Relaxed structures from a DFT study of these cases:
- C on O's site with added F near the interface of amorphous SiO2 on amorphous InGaZnO4 (model 2)
- C on O's site near the interface of amorphous SiO2 on amorphous InGaZnO4 (model 2)

They can include metastable forms and reference structures, such as a clean host or a free molecule. Learned potentials proposed many of the starting structures, and made any amorphous part.

A periodic cell (CFGa20In20O149Si35Zn20, charge +1), relaxed in r2SCAN:
246
Lattice="11 0 0 0 11 0 0 0 26.7144" pbc="T T T"
In 8.517 5.86 0.05
O 3.587 9.084 0.059
Zn 9.093 1.184 0.196
O 7.078 1.5 0.177
O 7.304 4.023 0.545
Zn 10.812 3.527 0.593
O 6.772 6.956 0.676
O 6.891 9.521 0.841
Zn 5.961 0.189 0.903
O 9.832 10.551 0.912
Ga 2.63 10.525 1.039
Zn 2.775 7.59 1.185
O 9.831 7.791 1.158
O 4.306 0.077 1.742
Zn 2.445 2.574 1.694
O 4.074 6.274 1.651
O 9.634 2.418 1.776
O 1.535 9.188 1.767
O 1.115 4.103 1.986
O 9.191 5.374 2.038
O 1.699 0.862 2.084
Zn 10.866 6.585 2.224
In 8.616 9.229 2.156
Zn 10.669 0.737 2.371
In 8.016 3.522 2.542
In 5.843 6.719 2.541
O 1.617 6.859 2.922
O 3.601 3.328 2.978
In 2.974 5.273 3.139
O 6.718 2.071 3.286
O 7.59 7.726 3.403
Ga 4.675 10.337 3.43
O 9.108 10.8 3.474
O 6.895 5.162 3.638
Ga 1.767 8.639 3.581
O 3.68 8.807 3.625
O 6.481 10.264 3.71
In 0.195 3.64 3.786
Ga 8.63 6.07 3.766
Zn 4.953 2.443 3.979
Zn 2.027 0.826 4.121
Ga 7.558 0.707 4.215
O 0.311 1.676 4.237
O 10.207 6.868 4.269
O 3.934 0.692 4.449
O 9.282 4.155 4.353
O 4.599 6.335 4.373
O 1.031 10.064 4.568
O 1.728 4.675 5.027
Zn 10.195 0.201 5.122
Zn 7.027 8.78 5.081
Ga 5.896 5.307 5.339
Ga 3.887 7.8 5.388
O 8.668 1.417 5.515
O 1.978 7.888 5.475
O 4.751 3.716 5.56
In 0.426 6.454 5.895
O 5.125 9.136 5.918
Ga 2.937 3.647 6.085
O 6.88 6.911 6.154
O 8.35 9.702 6.175
O 6.141 1.073 6.31
In 9.069 3.326 6.332
O 2.553 1.845 6.416
O 7.154 4.404 6.441
Ga 1.206 9.566 6.409
In 4.312 0.186 6.514
O 0.094 0.054 6.891
O 9.728 5.489 6.941
O 4.247 6.733 6.953
Zn 6.086 2.855 7.078
Zn 7.871 0.493 7.211
O 0 3.151 7.179
O 10.965 8.388 7.337
O 2.77 9.967 7.293
Ga 0.938 1.599 7.382
Ga 7.957 5.962 7.364
Zn 5.725 7.933 7.46
Ga 9.209 9.02 7.616
O 1.412 6.246 7.832
O 3.144 4.119 7.856
O 8.123 2.311 7.982
Ga 3.217 5.964 8.226
Zn 0.128 4.775 8.281
O 8.303 7.641 8.534
O 4.385 0.774 8.726
Zn 3.289 2.462 8.835
O 8.64 10.356 8.824
O 5.794 3.202 9.048
Ga 0.779 7.738 9.041
O 5.555 8.962 9.013
O 1.578 1.549 9.139
O 7.681 5.195 9.061
In 3.604 9.76 9.197
Ga 7.63 3.185 9.503
O 2.675 7.849 9.541
O 10.62 6.394 9.704
O 4.254 5.882 9.773
F 1.042 4.08 9.909
Ga 8.79 6.323 10.01
In 7.277 9.079 10.148
O 0.417 9.218 10.104
Zn 10.053 10.642 10.15
Ga 5.15 4.41 10.258
O 9.961 2.54 10.499
In 5.153 1.155 10.649
C 9.2 3.542 10.591
Ga 0.796 2.179 10.668
O 3.925 3.037 10.89
O 7.069 1.955 11.137
Ga 3.478 7.048 11.12
O 3.474 10.684 11.132
O 9.514 4.622 11.181
O 7.976 7.3 11.347
Zn 0.375 5.513 11.375
O 0.177 0.603 11.464
O 8.793 9.883 11.508
O 6.126 10.384 11.473
O 6.071 4.715 11.796
O 2.32 5.707 11.776
In 1.497 10.062 11.759
O 5.116 7.53 11.976
O 1.433 2.971 12.212
Ga 2.97 3.966 12.246
O 2.662 8.396 12.394
In 7.693 0.392 12.529
In 4.559 9.441 12.629
O 10.726 6.713 12.712
In 9.439 8.316 12.746
Zn 6.827 3.247 12.766
In 6.729 6.342 12.912
Zn 1.336 7.321 13.436
O 0.261 9.205 13.517
O 6.281 1.605 13.629
O 1.734 0.27 13.854
In 0.615 2.056 13.896
O 9.696 2.654 13.861
O 7.803 4.477 13.92
O 8.106 7.438 14.138
O 8.439 10.412 14.158
In 3.613 5.255 14.348
O 4.932 10.475 14.295
O 5.382 6.429 14.645
Si 0.876 10.178 14.678
Si 5.308 0.943 14.773
Si 8.858 3.637 14.846
O 4.011 1.922 14.903
O 1.768 3.276 15.097
O 2.264 6.775 15.076
O 10.696 0.015 15.416
Si 9.176 10.414 15.579
Si 8.155 7.724 15.748
O 1.671 9.29 15.743
O 7.997 2.675 15.839
O 9.84 4.528 15.838
Si 3.042 2.743 15.888
O 4.119 8.424 15.885
Si 5.337 7.382 15.983
O 9.293 8.844 16.011
Si 2.576 8.013 16.112
O 6.029 0.977 16.228
O 6.676 8.237 16.171
O 3.906 4.142 16.284
O 8.401 6.449 16.681
O 8.489 0.234 16.762
Si 7.465 1.476 16.773
O 2.662 1.931 17.199
Si 9.441 5.328 17.207
O 4.974 6.368 17.197
Si 4.792 4.805 17.523
O 6.228 4.136 17.607
O 2.347 7.628 17.643
O 10.568 6.098 18.096
O 8.745 4.312 18.244
O 0.537 0.793 18.316
O 7.415 1.989 18.306
Si 1.844 1.759 18.568
Si 7.37 3.571 18.62
O 3.976 4.551 18.87
O 1.342 3.179 19.156
Si 2.496 7.876 19.234
O 9.87 9.729 19.25
Si 10.779 0.056 19.552
O 2.895 1.035 19.565
O 2.967 9.377 19.582
Si 10.795 6.472 19.681
O 1.073 7.445 19.844
O 3.605 6.923 19.884
O 7.044 3.858 20.149
O 9.833 1.116 20.345
Si 3.791 5.378 20.261
O 9.609 7.366 20.358
Si 2.57 10.701 20.425
O 0.017 5.059 20.468
Si 1.176 3.926 20.592
Si 9.262 8.94 20.577
O 0.97 10.65 20.59
O 7.672 9.033 20.932
O 2.535 4.705 21
O 5.099 5.329 21.163
Si 6.386 4.431 21.496
O 0.951 2.758 21.692
Si 9.371 0.548 21.801
O 9.819 9.935 21.802
O 7.753 0.517 21.904
O 3.262 10.852 21.855
Si 7.206 9.992 22.186
O 5.866 3.137 22.303
O 7.404 5.374 22.277
O 5.612 9.883 22.25
O 10.054 1.453 22.95
Si 4.392 10.645 22.974
Si 0.482 2.212 23.135
O 8.852 7.392 23.297
O 9.708 4.997 23.374
Si 8.333 5.858 23.499
O 4.967 1.022 23.602
Si 5.356 2.579 23.7
O 7.823 9.692 23.664
O 1.426 1.191 23.995
O 3.996 3.336 24.218
O 0.539 3.455 24.153
O 3.77 9.786 24.184
O 1.041 5.978 24.266
Si 8.908 8.663 24.302
Si 10.866 4.874 24.463
O 10.349 9.183 24.739
O 6.525 2.871 24.793
O 3.342 7.257 24.827
O 7.651 5.64 24.917
Si 4.046 8.649 25.287
Si 2.136 6.337 25.398
O 5.651 8.434 25.374
Si 1.257 1.262 25.619
Si 3.521 3.502 25.746
O 8.226 8.192 25.729
O 2.788 4.921 25.968
O 10.326 4.899 26.015
O 10.851 1.847 26.167
O 2.446 2.324 26.25
O 1.574 10.794 26.22
Si 6.441 2.957 26.41
Si 6.8 8.298 26.475
O 1.383 7.157 26.576
O 4.82 3.177 26.709
In 0.083 9.053 26.662

A periodic cell (CFGa20In20O149Si35Zn20, charge +2, net moment 1 μB), relaxed in r2SCAN:
246
Lattice="11 0 0 0 11 0 0 0 26.7144" pbc="T T T"
O 7.037 1.528 0.121
In 8.495 5.907 0.081
Zn 9.05 1.168 0.164
Zn 10.758 3.522 0.614
O 7.262 4.052 0.555
O 6.721 6.995 0.681
O 6.819 9.548 0.839
Zn 5.912 0.237 0.864
O 9.791 10.523 0.875
Ga 2.597 10.523 1.016
O 9.797 7.742 1.125
Zn 2.765 7.604 1.158
O 4.274 0.053 1.731
Zn 2.393 2.572 1.703
O 4.029 6.281 1.676
O 9.579 2.38 1.772
O 1.536 9.171 1.769
O 1.051 4.084 2.029
O 1.661 0.847 2.077
O 9.147 5.361 2.065
In 8.569 9.182 2.095
Zn 10.825 6.549 2.232
Zn 10.639 0.706 2.33
In 7.974 3.505 2.524
In 5.802 6.7 2.556
O 1.56 6.839 2.935
O 3.559 3.31 2.99
In 2.919 5.257 3.143
O 6.66 2.026 3.211
O 7.555 7.69 3.401
Ga 4.639 10.291 3.402
O 9.091 10.733 3.425
Ga 1.755 8.602 3.584
O 6.849 5.122 3.662
O 3.663 8.758 3.664
O 6.436 10.222 3.736
In 0.159 3.591 3.844
Ga 8.589 6.034 3.791
Zn 4.906 2.384 3.967
Ga 7.555 0.668 4.08
Zn 1.996 0.769 4.096
O 0.276 1.614 4.243
O 10.153 6.826 4.331
O 3.902 0.634 4.442
O 9.225 4.117 4.367
O 4.541 6.28 4.427
O 1.004 10.008 4.582
O 1.709 4.657 5.032
Zn 10.153 0.134 5.089
Zn 6.974 8.735 5.063
Ga 5.857 5.227 5.338
O 8.595 1.366 5.435
Ga 3.84 7.726 5.456
O 1.941 7.831 5.511
O 4.732 3.655 5.568
In 0.391 6.384 5.917
O 5.095 9.064 5.973
Ga 2.912 3.63 6.084
O 6.812 6.826 6.142
O 8.317 9.647 6.153
In 9.002 3.244 6.318
O 6.057 1.074 6.379
O 2.554 1.808 6.392
Ga 1.166 9.492 6.424
In 4.261 0.112 6.507
O 7.092 4.316 6.548
O 0.037 10.993 6.88
O 0.021 3.151 6.961
O 9.622 5.399 7.034
Zn 7.779 0.39 7.084
Zn 5.957 2.82 7.149
O 4.168 6.693 7.09
Ga 0.888 1.571 7.245
O 2.716 9.897 7.333
Ga 7.874 5.906 7.365
O 10.936 8.324 7.396
Zn 5.699 7.867 7.477
Ga 9.194 8.993 7.59
O 3.171 4.066 7.862
O 1.311 6.136 7.857
O 8.298 2.058 7.997
Zn 0.047 4.647 8.272
Ga 3.14 5.892 8.369
O 8.266 7.603 8.458
O 4.396 0.639 8.718
Zn 3.339 2.346 8.752
O 8.558 10.254 8.843
O 1.516 1.658 9.005
Ga 0.737 7.586 9.101
O 5.501 8.762 9.113
O 5.941 3.075 9.188
O 7.41 5.364 9.2
In 3.582 9.624 9.206
Ga 7.747 2.614 9.6
O 2.685 7.591 9.626
O 10.399 3.367 9.806
O 10.512 6.282 9.822
Ga 8.709 6.493 9.94
Ga 5.844 4.732 10.041
O 4.178 5.522 10.016
F 1.7 4.923 10.103
O 0.429 9.138 10.115
Zn 10.007 10.515 10.085
In 7.207 9.086 10.21
C 9.254 3.604 10.409
Ga 0.729 2.161 10.525
In 5.134 1.131 10.641
O 3.676 2.618 10.784
O 3.422 10.593 11.125
O 7.192 1.819 11.223
O 0.03 0.686 11.302
Ga 2.943 4.15 11.301
Ga 3.631 7.012 11.258
O 9.232 4.388 11.377
O 7.993 7.294 11.413
Zn 0.083 5.279 11.548
O 8.797 9.84 11.536
O 6.087 10.401 11.504
In 1.452 10.102 11.702
O 1.206 3.356 11.906
O 6.095 4.655 11.863
O 5.259 7.588 11.98
O 3 5.582 12.449
O 2.694 8.354 12.4
In 7.679 0.26 12.641
O 10.812 6.698 12.745
In 4.542 9.457 12.665
Zn 6.963 3.219 12.8
In 9.444 8.296 12.808
In 6.754 6.289 12.99
Zn 1.338 7.463 13.479
O 0.31 9.307 13.473
O 1.604 0.506 13.749
O 6.392 1.597 13.711
In 0.799 2.41 13.728
O 9.859 2.797 13.904
O 7.819 4.432 14.069
O 8.207 7.288 14.204
O 8.498 10.219 14.202
O 5.136 10.41 14.333
In 3.407 5.436 14.486
O 5.284 6.423 14.631
Si 0.872 10.352 14.625
O 2.235 3.606 14.74
Si 5.415 0.897 14.828
O 4.036 1.763 14.924
Si 8.949 3.644 14.949
O 2.143 6.945 15.197
O 10.674 10.971 15.491
O 1.882 9.552 15.577
Si 9.203 10.29 15.652
Si 3.209 2.806 15.794
Si 8.211 7.616 15.81
O 8.199 2.566 15.907
O 9.928 4.548 15.933
Si 5.356 7.362 15.996
O 4.165 8.432 15.959
Si 2.582 8.222 16.148
O 6.722 8.173 16.131
O 9.362 8.723 16.081
O 4.181 4.091 16.204
O 6.078 1.036 16.3
O 8.443 0.084 16.804
Si 7.555 1.424 16.842
O 8.397 6.375 16.801
O 2.38 2.172 16.988
O 5.05 6.334 17.203
Si 9.513 5.319 17.321
Si 4.946 4.765 17.525
O 6.384 4.136 17.712
O 2.231 7.967 17.672
O 10.625 6.143 18.171
O 0.469 0.877 18.252
O 8.889 4.251 18.349
O 7.527 1.944 18.368
Si 1.774 1.846 18.46
Si 7.507 3.519 18.724
O 3.992 4.487 18.773
O 1.319 3.225 19.162
O 9.903 9.781 19.247
O 2.909 1.056 19.314
Si 2.514 7.973 19.269
Si 10.78 0.133 19.528
O 3.623 6.901 19.686
O 3.064 9.413 19.727
Si 10.846 6.533 19.759
O 1.126 7.505 19.926
Si 3.83 5.378 20.139
O 9.836 1.183 20.331
O 7.177 3.777 20.254
O 9.648 7.431 20.398
Si 2.621 10.832 20.363
O 0.068 5.119 20.54
O 1.021 10.779 20.524
Si 1.214 3.968 20.609
Si 9.29 9.007 20.583
O 2.605 4.729 20.942
O 7.697 9.102 20.913
O 5.188 5.364 20.963
Si 6.389 4.437 21.494
O 1.011 2.804 21.713
O 3.317 0.114 21.779
Si 9.38 0.614 21.79
O 9.854 10.009 21.791
O 7.762 0.579 21.89
O 5.601 9.97 22.185
Si 7.199 10.057 22.158
O 5.739 3.196 22.288
O 7.335 5.392 22.337
O 10.06 1.522 22.932
Si 4.387 10.731 22.927
Si 0.494 2.257 23.141
O 8.798 7.415 23.307
O 9.65 5.009 23.412
Si 8.286 5.886 23.538
O 7.801 9.737 23.635
O 4.987 1.049 23.652
Si 5.302 2.628 23.707
O 1.416 1.223 24.006
O 3.732 9.797 24.069
O 3.922 3.341 24.225
O 0.523 3.491 24.169
O 0.984 6.008 24.266
Si 8.861 8.696 24.299
Si 10.822 4.895 24.487
O 10.313 9.193 24.724
O 6.48 2.972 24.774
O 3.295 7.283 24.773
O 7.613 5.695 24.964
Si 3.998 8.684 25.212
O 5.602 8.465 25.338
Si 2.102 6.364 25.374
Si 1.217 1.283 25.625
O 8.169 8.262 25.732
Si 3.471 3.526 25.756
O 10.296 4.912 26.044
O 2.753 4.956 25.964
O 10.804 1.859 26.163
O 1.527 10.81 26.216
O 2.395 2.352 26.276
Si 6.403 3.003 26.393
Si 6.732 8.328 26.461
O 1.365 7.185 26.561
In 0.06 9.038 26.636
O 4.78 3.2 26.706
O 3.534 9.113 26.701

A periodic cell (CFGa20In20O149Si35Zn20, charge +3), relaxed in r2SCAN:
246
Lattice="11 0 0 0 11 0 0 0 26.7144" pbc="T T T"
O 4.779 3.202 0
O 7.04 1.532 0.141
In 8.496 5.906 0.072
Zn 9.048 1.175 0.158
Zn 10.768 3.525 0.601
O 7.265 4.053 0.559
O 6.725 6.991 0.681
Zn 5.901 0.226 0.839
O 6.81 9.541 0.842
O 9.785 10.524 0.864
Ga 2.596 10.521 1.011
Zn 2.772 7.611 1.149
O 9.803 7.746 1.122
O 4.27 0.061 1.734
Zn 2.407 2.572 1.688
O 4.025 6.288 1.687
O 9.606 2.39 1.8
O 1.545 9.169 1.776
O 1.067 4.093 2.016
O 1.653 0.851 2.078
O 9.154 5.369 2.068
In 8.569 9.181 2.081
Zn 10.835 6.553 2.215
Zn 10.643 0.692 2.307
In 7.98 3.514 2.52
In 5.806 6.7 2.551
O 3.544 3.303 3.01
O 1.55 6.834 2.964
In 2.914 5.255 3.142
O 6.668 2.043 3.23
O 7.554 7.698 3.401
Ga 4.64 10.298 3.4
O 9.105 10.732 3.418
Ga 1.757 8.601 3.586
O 6.856 5.129 3.664
O 3.664 8.767 3.685
O 6.436 10.234 3.747
In 0.15 3.574 3.801
Ga 8.597 6.045 3.788
Zn 4.908 2.389 3.966
Ga 7.573 0.672 4.059
Zn 2.001 0.761 4.075
O 0.305 1.624 4.296
O 9.238 4.122 4.372
O 4.542 6.28 4.435
O 10.144 6.844 4.355
O 3.9 0.637 4.452
O 1.009 10.004 4.59
O 1.7 4.648 5.044
Zn 10.168 0.137 5.082
Zn 6.976 8.742 5.056
Ga 5.863 5.227 5.331
O 8.597 1.359 5.434
Ga 3.844 7.729 5.458
O 1.943 7.83 5.533
O 4.731 3.66 5.582
In 0.405 6.366 5.905
O 5.098 9.067 5.987
Ga 2.909 3.634 6.095
O 6.812 6.821 6.147
O 8.31 9.644 6.162
In 9.018 3.236 6.309
O 6.05 1.071 6.421
Ga 1.168 9.484 6.428
In 4.258 0.105 6.507
O 2.588 1.812 6.46
O 7.103 4.308 6.544
O 0.04 10.984 6.887
O 0.026 3.143 6.993
O 9.628 5.396 7.045
Zn 7.784 0.392 7.074
Zn 5.953 2.828 7.137
O 4.17 6.704 7.105
Ga 0.891 1.561 7.25
O 2.714 9.896 7.35
Ga 7.877 5.895 7.356
O 10.935 8.325 7.415
Zn 5.711 7.866 7.477
Ga 9.192 8.986 7.589
O 3.161 4.073 7.881
O 1.312 6.137 7.877
O 8.33 2.048 8.001
Zn 0.048 4.646 8.274
Ga 3.144 5.897 8.374
O 8.251 7.604 8.461
O 4.394 0.624 8.74
Zn 3.324 2.328 8.732
O 8.557 10.244 8.851
O 1.512 1.633 9.023
Ga 0.731 7.585 9.1
O 5.5 8.751 9.122
O 5.951 3.063 9.189
O 7.4 5.354 9.196
In 3.588 9.617 9.208
Ga 7.765 2.619 9.589
O 2.691 7.604 9.645
O 10.418 3.379 9.837
O 10.496 6.29 9.82
Ga 8.694 6.488 9.932
Ga 5.837 4.72 10.039
O 4.175 5.521 10.025
O 0.419 9.123 10.133
Zn 10.002 10.508 10.084
F 1.693 4.978 10.179
In 7.207 9.084 10.202
C 9.263 3.609 10.421
Ga 0.723 2.139 10.536
In 5.154 1.147 10.623
O 3.707 2.628 10.776
O 3.404 10.574 11.128
O 7.203 1.813 11.212
O 0.022 0.663 11.307
Ga 2.941 4.132 11.319
Ga 3.633 6.996 11.27
O 9.223 4.399 11.384
O 7.986 7.295 11.407
Zn 0.065 5.3 11.536
O 8.777 9.839 11.533
O 6.068 10.407 11.485
In 1.445 10.084 11.706
O 1.238 3.312 11.913
O 6.103 4.653 11.857
O 5.259 7.59 11.98
O 2.693 8.334 12.412
O 3.044 5.553 12.477
In 7.654 0.252 12.64
O 10.809 6.708 12.746
In 4.532 9.452 12.66
Zn 6.985 3.222 12.792
In 9.437 8.302 12.805
In 6.757 6.282 12.986
Zn 1.327 7.463 13.501
O 0.305 9.31 13.461
O 1.605 0.5 13.747
O 6.376 1.607 13.685
In 0.805 2.404 13.745
O 9.873 2.816 13.888
O 7.828 4.438 14.058
O 8.199 7.292 14.188
O 8.498 10.223 14.186
O 5.139 10.421 14.306
In 3.41 5.431 14.516
O 5.285 6.405 14.622
Si 0.865 10.351 14.623
O 2.239 3.61 14.738
Si 5.409 0.908 14.814
O 4.029 1.769 14.913
Si 8.957 3.65 14.944
O 2.141 6.93 15.2
O 10.667 10.979 15.477
O 1.866 9.533 15.566
Si 9.197 10.293 15.643
Si 3.208 2.807 15.8
Si 8.21 7.616 15.799
O 8.203 2.559 15.88
O 9.934 4.552 15.927
O 4.163 8.43 15.907
Si 5.355 7.362 15.98
Si 2.586 8.217 16.146
O 6.72 8.175 16.109
O 9.364 8.723 16.055
O 4.179 4.101 16.194
O 6.077 1.046 16.278
O 8.43 0.081 16.79
Si 7.553 1.43 16.83
O 8.395 6.372 16.782
O 2.374 2.173 16.984
O 5.035 6.343 17.188
Si 9.514 5.322 17.318
Si 4.94 4.776 17.529
O 6.377 4.146 17.713
O 2.263 7.963 17.67
O 0.464 0.88 18.248
O 10.62 6.152 18.163
O 8.884 4.252 18.336
O 7.522 1.951 18.35
Si 1.767 1.847 18.465
Si 7.504 3.523 18.723
O 3.974 4.499 18.762
O 1.315 3.229 19.16
O 9.898 9.786 19.242
O 2.907 1.061 19.31
Si 2.522 7.978 19.276
Si 10.775 0.136 19.528
O 3.627 6.905 19.7
O 3.066 9.42 19.725
Si 10.845 6.54 19.755
O 1.125 7.512 19.911
Si 3.825 5.378 20.143
O 9.832 1.188 20.329
O 7.184 3.768 20.254
O 9.646 7.436 20.392
Si 2.619 10.838 20.365
O 0.066 5.126 20.532
O 1.019 10.784 20.52
Si 1.208 3.972 20.608
Si 9.285 9.011 20.579
O 2.601 4.729 20.943
O 5.191 5.347 20.949
O 7.692 9.104 20.908
Si 6.391 4.429 21.494
O 1.003 2.81 21.713
O 3.313 0.122 21.781
Si 9.373 0.617 21.788
O 9.85 10.014 21.787
O 7.757 0.581 21.888
O 5.595 9.972 22.182
Si 7.193 10.059 22.154
O 5.745 3.19 22.292
O 7.333 5.392 22.334
O 10.055 1.524 22.933
Si 4.384 10.733 22.926
Si 0.488 2.259 23.14
O 8.795 7.414 23.305
O 9.647 5.008 23.411
Si 8.282 5.885 23.534
O 7.794 9.736 23.632
O 4.984 1.046 23.66
Si 5.305 2.623 23.71
O 1.411 1.223 24.006
O 3.727 9.796 24.067
O 3.927 3.343 24.228
O 0.52 3.489 24.175
O 0.982 6.009 24.269
Si 8.855 8.697 24.292
Si 10.82 4.895 24.484
O 10.309 9.197 24.715
O 6.481 2.965 24.782
O 3.291 7.283 24.781
O 7.608 5.694 24.96
Si 3.996 8.686 25.207
O 5.6 8.462 25.337
Si 2.099 6.361 25.377
Si 1.215 1.283 25.623
O 8.171 8.264 25.732
Si 3.472 3.527 25.756
O 10.295 4.915 26.045
O 2.751 4.954 25.971
O 10.803 1.859 26.172
O 1.52 10.81 26.22
O 2.397 2.349 26.279
Si 6.402 3.004 26.399
Si 6.731 8.323 26.455
O 1.363 7.182 26.57
In 0.058 9.037 26.619
O 3.538 9.12 26.701

A periodic cell (CFGa20In20O149Si35Zn20, charge +3), relaxed in HSE06:
246
Lattice="11 0 0 0 11 0 0 0 26.7144" pbc="T T T"
Zn 8.996 1.18 0.147
O 6.968 1.516 0.148
In 8.4 5.869 0.058
Zn 10.723 3.541 0.54
O 7.204 4.024 0.543
O 6.65 6.975 0.656
Zn 5.823 0.19 0.814
O 6.743 9.518 0.836
O 9.72 10.544 0.899
Ga 2.523 10.531 1.004
Zn 2.718 7.65 1.086
O 9.739 7.789 1.151
O 4.201 0.023 1.73
Zn 2.365 2.562 1.681
O 3.929 6.335 1.686
O 9.558 2.43 1.799
O 1.498 9.155 1.765
O 1.01 4.082 1.972
O 1.593 0.851 2.085
O 9.063 5.367 2.052
In 8.489 9.204 2.082
Zn 10.558 0.697 2.329
Zn 10.726 6.583 2.251
In 7.884 3.498 2.511
In 5.711 6.714 2.523
O 3.509 3.347 2.961
O 1.437 6.822 3.013
In 2.814 5.262 3.102
O 6.605 2.044 3.26
O 7.444 7.725 3.347
Ga 4.523 10.311 3.421
O 8.975 10.716 3.47
O 6.745 5.14 3.611
Ga 1.65 8.594 3.595
In 10.973 3.529 3.652
Ga 8.457 6.077 3.721
O 3.533 8.797 3.745
O 6.312 10.248 3.789
Zn 4.824 2.392 3.973
Zn 1.859 0.72 4.104
Ga 7.463 0.673 4.118
O 0.168 1.613 4.249
O 3.766 0.661 4.437
O 9.107 4.019 4.352
O 4.398 6.287 4.419
O 10.005 6.792 4.361
O 0.864 9.959 4.61
O 1.524 4.545 4.994
Zn 10.103 0.141 5.122
Zn 6.852 8.763 5.061
Ga 5.72 5.215 5.273
O 8.507 1.291 5.532
O 4.618 3.665 5.55
Ga 3.72 7.743 5.485
O 1.788 7.791 5.571
In 0.356 6.238 5.844
Ga 2.789 3.58 6.015
O 6.717 6.845 5.96
O 4.984 9.065 6.022
O 5.905 1.115 6.321
In 8.96 3.174 6.333
O 8.048 9.578 6.413
In 4.141 0.109 6.476
O 2.413 1.8 6.491
O 7.016 4.367 6.504
Ga 1.002 9.408 6.478
O 9.663 5.264 6.846
Ga 7.972 5.926 6.937
O 10.941 10.937 6.93
Zn 7.563 0.376 7.093
O 4.064 6.748 7.107
Zn 5.944 2.83 7.219
O 2.593 9.901 7.265
O 10.758 2.918 7.448
Ga 0.828 1.428 7.496
Zn 5.671 7.83 7.473
O 10.715 8.297 7.557
O 2.981 4.086 7.764
Ga 8.929 8.828 7.805
O 1.252 6.082 7.879
O 7.85 2.175 8.017
Ga 3.071 5.834 8.326
O 8.06 7.156 8.345
Zn 0.114 4.514 8.418
Zn 3.273 2.387 8.63
O 4.319 0.534 8.665
O 5.243 3.086 9.132
Ga 0.436 7.369 9.105
In 3.521 9.536 9.081
O 1.598 1.499 9.179
O 5.39 8.646 9.158
O 8.309 9.829 9.202
O 7.47 4.649 9.525
Ga 7.971 2.784 9.701
O 10.384 5.851 9.674
O 2.145 7.968 9.676
Ga 8.609 6.086 9.805
O 4.286 5.883 9.851
Ga 5.648 4.615 10.072
F 1.932 4.526 10.191
O 9.403 1.328 10.277
In 5.206 1.248 10.388
Zn 9.694 10.328 10.514
O 10.638 8.508 10.564
In 6.884 8.864 10.553
Ga 1.92 1.051 10.917
O 9.446 3.337 11.005
O 3.036 10.419 10.96
O 6.992 2.072 11.16
C 9.727 2.093 11.23
O 3.471 2.17 11.181
O 8.014 7.006 11.267
In 1.45 9.106 11.448
Ga 3.966 6.711 11.499
O 5.752 10.529 11.475
O 0.504 0.045 11.631
Ga 2.617 3.712 11.726
O 5.845 4.767 11.904
O 5.457 7.767 12.045
O 8.41 9.64 11.957
O 1.088 2.812 12.076
Zn 10.739 4.366 12.352
O 2.876 7.895 12.442
In 9.648 7.875 12.434
O 3.165 5.278 12.498
O 10.902 6.198 12.644
In 7.259 0.171 12.806
Zn 6.792 3.306 12.794
In 4.283 9.6 12.825
In 6.848 6.316 12.98
In 10.76 1.474 13.106
Zn 1.399 6.883 13.537
O 0.464 8.766 13.45
O 2.56 10.386 13.73
O 6.217 1.801 13.808
O 7.958 4.592 13.767
O 8.96 0.549 13.968
O 10.217 3.316 13.981
O 8.345 7.394 14.061
O 5.681 10.419 14.235
O 2.829 3.234 14.43
In 3.652 5.112 14.518
Si 1.284 9.797 14.459
O 5.384 6.296 14.553
O 0.215 0.011 14.838
Si 9.044 4.001 14.861
Si 5.676 0.854 15.033
O 2.275 6.52 15.251
Si 9.608 10.855 15.285
O 9.176 9.341 15.491
O 4.25 1.306 15.611
Si 8.272 8.01 15.569
O 8.195 2.957 15.745
Si 3.347 2.615 15.819
O 4.133 8.244 15.799
O 1.586 8.995 15.825
O 9.791 5.016 15.891
Si 5.43 7.284 15.877
O 6.699 8.247 15.859
Si 2.616 7.819 16.215
O 6.724 0.871 16.267
O 4.308 3.946 16.276
O 9.309 0.715 16.586
Si 8.034 1.702 16.741
O 8.759 7.126 16.797
O 2.255 2.333 16.938
O 5.346 6.238 17.102
Si 9.479 5.772 17.301
Si 4.919 4.75 17.586
O 2.589 7.529 17.767
O 6.144 3.9 18.093
O 0.489 0.903 18.23
O 8.543 4.849 18.216
O 10.716 6.233 18.223
O 8.027 2.216 18.255
Si 1.761 1.907 18.419
O 3.743 4.835 18.65
Si 7.591 3.683 18.776
O 2.933 1.107 19.22
O 1.321 3.241 19.207
O 9.909 9.813 19.227
Si 2.659 7.946 19.338
Si 10.818 0.146 19.502
O 3.127 9.471 19.514
Si 10.949 6.607 19.803
O 1.205 7.608 19.921
O 3.711 7.012 20.104
Si 3.86 5.415 20.174
Si 2.671 10.85 20.234
O 9.898 1.199 20.324
O 7.507 3.729 20.368
O 9.739 7.476 20.445
O 1.08 10.755 20.447
Si 1.28 3.991 20.642
O 0.195 5.199 20.575
Si 9.335 9.039 20.576
O 5.335 5.152 20.683
O 7.74 9.1 20.894
O 2.711 4.666 21.001
Si 6.5 4.379 21.457
O 3.367 0.087 21.659
O 1.011 2.85 21.749
O 7.776 0.579 21.833
Si 9.393 0.636 21.76
O 9.886 10.044 21.779
O 5.628 9.956 22.139
Si 7.222 10.061 22.119
O 5.799 3.184 22.273
O 7.246 5.465 22.341
Si 4.397 10.717 22.841
O 10.026 1.556 22.917
Si 0.453 2.287 23.143
O 8.77 7.426 23.328
O 9.569 5.01 23.401
Si 8.222 5.911 23.532
O 4.967 1.04 23.578
O 7.8 9.764 23.611
Si 5.296 2.609 23.666
O 1.365 1.245 24.006
O 3.721 9.795 23.984
O 3.915 3.322 24.185
O 0.447 3.504 24.192
O 0.913 6.02 24.238
Si 8.82 8.712 24.302
Si 10.748 4.916 24.465
O 3.227 7.306 24.727
O 6.449 2.924 24.771
O 10.262 9.209 24.751
O 7.537 5.71 24.949
Si 3.942 8.703 25.15
Si 2.047 6.375 25.326
O 5.539 8.46 25.327
Si 1.162 1.3 25.615
Si 3.432 3.53 25.701
O 8.109 8.279 25.727
O 2.724 4.965 25.89
O 10.219 4.949 26.023
O 10.746 1.866 26.161
O 1.448 10.834 26.225
O 2.346 2.37 26.251
Si 6.341 2.979 26.38
Si 6.669 8.31 26.439
O 1.317 7.184 26.528
In 10.992 9.041 26.641
O 3.463 9.156 26.63
O 4.724 3.203 26.674
